Relaxed structures from a DFT study of 4H-SiC (P63mc) with P on 6.25% of the C sites (3.0×10²¹ cm⁻³); periodic array of neutral dopants, site beside 4 Si (hexagonal), at the undoped r2SCAN lattice

They can include metastable forms, forms that only their symmetry keeps from distorting, and reference structures, such as a clean host or a free molecule. Many lattices were held, and may come from another functional.

A doped cell (Si16C15P), relaxed in r2SCAN on the undoped crystal's lattice:
{"group": "P3m1", "cell": {"a": 6.156, "c": 10.077}, "sites": [["C", "1a", 0, 0, 0.6869], ["C", "1b", "1/3", "2/3", 0.9382], ["C", "1c", "2/3", "1/3", 0.4383], ["C", "3d", 0.0002, 0.5001, 0.6876], ["C", "3d", 0.1684, 0.3368, 0.4429], ["C", "3d", 0.3373, 0.1687, 0.9332], ["C", "3d", 0.5032, 0.0064, 0.1849], ["P", "1a", 0, 0, 0.189], ["Si", "1a", 0, 0, 0.4997], ["Si", "1a", 0, 0, 0.9761], ["Si", "1b", "1/3", "2/3", 0.7504], ["Si", "1c", "2/3", "1/3", 0.2497], ["Si", "3d", 0.1899, 0.3797, 0.2595], ["Si", "3d", 0.3353, 0.1676, 0.7472], ["Si", "3d", 0.5005, 0.001, 0.5029], ["Si", "3d", 0.5006, 0.0012, 0.9988]]}

A doped cell (Si16C15P), relaxed in r2SCAN on the undoped crystal's lattice:
{"group": "P3m1", "cell": {"a": 6.156, "c": 10.077}, "sites": [["C", "1a", 0, 0, 0.1865], ["C", "1a", 0, 0, 0.6872], ["C", "1b", "1/3", "2/3", 0.9383], ["C", "3d", 0.0011, 0.5006, 0.6946], ["C", "3d", 0.004, 0.502, 0.1833], ["C", "3d", 0.1638, 0.3276, 0.4355], ["C", "3d", 0.3323, 0.1662, 0.9384], ["P", "1c", "2/3", "1/3", 0.4434], ["Si", "1a", 0, 0, 0.4998], ["Si", "1a", 0, 0, 0.9999], ["Si", "1b", "1/3", "2/3", 0.7532], ["Si", "1c", "2/3", "1/3", 0.23], ["Si", "3d", 0.0024, 0.5012, 0.9974], ["Si", "3d", 0.0486, 0.5243, 0.5123], ["Si", "3d", 0.1663, 0.3326, 0.2487], ["Si", "3d", 0.3335, 0.1667, 0.7516]]}
